Relaxed structures: P21/m ZrS3(001) on R3m InSe(0001)

4 cells of ZrS3(001) on 5 of InSe(0001), with [010] along [10-10]; the film is strained by −2.2% and −4.2% in the plane and +2.4% along its normal. The learned potential PET-MAD placed the film on the substrate, for up to three pairs of terminations. DFT then relaxed up to 6 Å on each side of the interface, with the rest of the substrate held and the rest of the film rigid, and the same atoms of each slab alone.

The interface (30 In, 72 S, 30 Se and 24 Zr atoms), relaxed in r2SCAN+rVV10:
156
Lattice="0 6.9663 0 -10.055 -3.4832 0 0 0 64" pbc="T T F"
Se -10.05 -3.477 7.125
Se -8.039 0.006 7.125
Se -4.017 0.006 7.125
Se -6.028 3.489 7.125
Se -2.006 3.489 7.125
In -10.05 -1.155 8.398
In -6.028 -1.155 8.398
In -8.039 2.328 8.398
In -4.017 2.328 8.398
In -2.006 5.812 8.398
In -6.033 -1.161 11.193
In -8.044 2.322 11.193
In -4.022 2.322 11.193
In 0 2.322 11.193
In -2.011 5.805 11.193
Se -8.044 0 12.464
Se -4.022 0 12.464
Se 0 0 12.464
Se -6.033 3.483 12.464
Se -2.011 3.483 12.464
Se -6.033 -1.161 15.568
Se -8.044 2.322 15.568
Se -4.022 2.322 15.568
Se 0 2.322 15.568
Se -2.011 5.805 15.568
In -8.044 -2.322 16.838
In -6.033 1.161 16.838
In -2.011 1.161 16.838
In -4.022 4.644 16.838
In 0 4.644 16.838
In -8.044 -2.322 19.626
In -6.033 1.161 19.626
In -2.011 1.161 19.626
In -4.022 4.644 19.626
In 0 4.644 19.626
Se -6.033 -1.161 20.896
Se -8.044 2.322 20.896
Se -4.022 2.322 20.896
Se 0 2.322 20.896
Se -2.011 5.805 20.896
Se -8.044 -2.322 24
Se -6.033 1.161 24
Se -2.011 1.161 24
Se -4.022 4.644 24
Se 0 4.644 24
In -8.044 0 25.266
In -4.021 0.001 25.266
In -0.001 0.001 25.269
In -6.034 3.483 25.264
In -2.011 3.482 25.269
In -6.039 3.475 28.047
In -8.044 -0.01 28.051
In -4.021 -0.003 28.052
In -0.004 0.001 28.058
In -2.014 3.469 28.058
Se -8.041 -2.327 29.323
Se -6.035 1.157 29.314
Se -2.017 1.154 29.335
Se -4.029 4.639 29.309
Se 0 4.639 29.309
S -8.767 -0.58 32.494
S -5.811 -0.596 32.498
S -3.74 -0.581 32.493
S -8.766 2.887 32.494
S -5.811 2.907 32.497
S -3.739 2.889 32.494
S -0.783 2.898 32.496
S -0.783 6.378 32.495
Zr -9.799 -2.329 34.103
Zr -9.803 1.154 34.109
Zr -4.779 1.155 34.106
Zr -4.768 4.638 34.108
S -7.286 -2.328 35.022
S -7.289 1.155 35.023
S -2.26 1.155 35.021
S -2.259 4.638 35.023
S -9.801 -0.589 36.025
S -4.773 -0.586 36.026
S -9.801 2.898 36.025
S -4.773 2.896 36.026
Zr -7.287 -0.587 36.939
Zr -2.26 -0.587 36.939
Zr -7.287 2.896 36.939
Zr -2.26 2.896 36.939
S -8.32 -2.317 38.556
S -6.254 1.148 38.553
S -1.226 1.148 38.553
S -8.32 1.166 38.556
S -3.293 1.166 38.556
S -6.254 4.631 38.553
S -3.293 4.649 38.556
S -1.226 4.631 38.553
S -9.917 -0.596 41.648
S -4.889 -0.596 41.648
S -9.917 2.888 41.648
S -4.889 2.888 41.648
S -6.954 -0.583 41.662
S -1.927 -0.583 41.662
S -6.954 2.9 41.662
S -1.927 2.9 41.662
Zr -5.916 1.152 43.271
Zr -0.889 1.152 43.271
Zr -5.916 4.635 43.271
Zr -0.889 4.635 43.271
S -8.43 -2.329 44.183
S -8.43 1.155 44.183
S -3.403 1.155 44.183
S -3.403 4.638 44.183
S -5.914 -0.589 45.184
S -5.914 2.894 45.184
S -0.887 2.894 45.184
S -0.887 6.378 45.184
Zr -8.427 -0.587 46.097
Zr -3.399 -0.587 46.097
Zr -8.427 2.896 46.097
Zr -3.399 2.896 46.097
S -9.46 -2.317 47.713
S -7.393 -2.335 47.71
S -7.393 1.148 47.71
S -2.365 1.148 47.71
S -9.46 1.166 47.713
S -4.432 1.166 47.713
S -4.432 4.649 47.713
S -2.365 4.631 47.71
S -8.094 -0.583 50.82
S -6.029 -0.596 50.806
S -3.066 -0.583 50.82
S -8.094 2.9 50.82
S -6.029 2.888 50.806
S -3.066 2.9 50.82
S -1.001 2.888 50.806
S -1.001 6.371 50.806
Zr -7.056 -2.331 52.429
Zr -7.056 1.152 52.429
Zr -2.028 1.152 52.429
Zr -2.028 4.635 52.429
S -9.569 -2.332 53.346
S -9.569 1.151 53.346
S -4.541 1.151 53.346
S -4.541 4.634 53.346
S -7.055 -0.59 54.333
S -2.028 -0.59 54.333
S -7.055 2.893 54.333
S -2.028 2.893 54.333
Zr -9.568 -0.59 55.256
Zr -4.54 -0.59 55.256
Zr -9.568 2.893 55.256
Zr -4.54 2.893 55.256
S -8.54 -2.337 56.878
S -8.54 1.146 56.878
S -3.512 1.146 56.878
S -5.58 1.156 56.869
S -0.553 1.156 56.869
S -5.58 4.639 56.869
S -3.512 4.629 56.878
S -0.553 4.639 56.869

The strained slab of P21/m ZrS3(001) alone (72 S and 24 Zr atoms), relaxed in r2SCAN+rVV10:
96
Lattice="0 6.9663 0 -10.055 -3.4832 0 0 0 38.4" pbc="T T F"
S -8.768 -0.588 7.008
S -5.813 -0.585 7.013
S -3.741 -0.588 7.008
S -8.768 2.896 7.008
S -5.813 2.898 7.013
S -3.741 2.896 7.008
S -0.785 2.898 7.014
S -0.785 6.381 7.014
Zr -9.802 -2.328 8.623
Zr -9.802 1.155 8.623
Zr -4.774 1.155 8.623
Zr -4.774 4.638 8.623
S -7.288 -2.328 9.54
S -7.288 1.155 9.54
S -2.26 1.155 9.54
S -2.26 4.639 9.54
S -9.801 -0.586 10.54
S -4.774 -0.586 10.54
S -9.801 2.897 10.54
S -4.774 2.897 10.54
Zr -7.288 -0.587 11.455
Zr -2.26 -0.587 11.455
Zr -7.288 2.896 11.455
Zr -2.26 2.896 11.455
S -8.321 -2.317 13.072
S -6.254 1.148 13.069
S -1.227 1.148 13.069
S -8.321 1.166 13.072
S -3.293 1.166 13.072
S -6.254 4.632 13.069
S -3.293 4.649 13.072
S -1.227 4.632 13.069
S -9.917 -0.595 16.164
S -6.955 -0.583 16.178
S -4.89 -0.595 16.164
S -1.928 -0.583 16.178
S -9.917 2.888 16.164
S -6.955 2.9 16.178
S -4.89 2.888 16.164
S -1.928 2.9 16.178
Zr -5.917 1.153 17.788
Zr -0.889 1.153 17.788
Zr -5.917 4.636 17.788
Zr -0.889 4.636 17.788
S -8.431 -2.328 18.699
S -8.431 1.155 18.699
S -3.403 1.155 18.699
S -3.403 4.638 18.699
S -5.915 -0.588 19.7
S -5.915 2.895 19.7
S -0.887 2.895 19.7
S -0.887 6.378 19.7
Zr -8.427 -0.587 20.613
Zr -3.4 -0.587 20.613
Zr -8.427 2.896 20.613
Zr -3.4 2.896 20.613
S -9.46 -2.317 22.23
S -7.394 -2.335 22.227
S -7.394 1.148 22.227
S -2.366 1.148 22.227
S -9.46 1.166 22.23
S -4.433 1.166 22.23
S -4.433 4.65 22.23
S -2.366 4.632 22.227
S -8.094 -0.583 25.336
S -6.029 -0.595 25.322
S -3.067 -0.583 25.336
S -8.094 2.9 25.336
S -6.029 2.888 25.322
S -3.067 2.9 25.336
S -1.002 2.888 25.322
S -1.002 6.371 25.322
Zr -7.056 -2.331 26.946
Zr -7.056 1.153 26.946
Zr -2.029 1.152 26.946
Zr -2.029 4.636 26.946
S -9.569 -2.332 27.863
S -9.569 1.151 27.863
S -4.542 1.151 27.863
S -4.542 4.635 27.863
S -7.056 -0.589 28.849
S -2.028 -0.589 28.849
S -7.056 2.894 28.849
S -2.028 2.894 28.849
Zr -9.568 -0.589 29.772
Zr -4.541 -0.589 29.772
Zr -9.568 2.894 29.772
Zr -4.541 2.894 29.772
S -8.54 -2.337 31.395
S -8.54 1.146 31.395
S -3.513 1.146 31.395
S -5.581 1.157 31.385
S -0.553 1.157 31.385
S -5.581 4.64 31.385
S -3.513 4.629 31.395
S -0.553 4.64 31.385
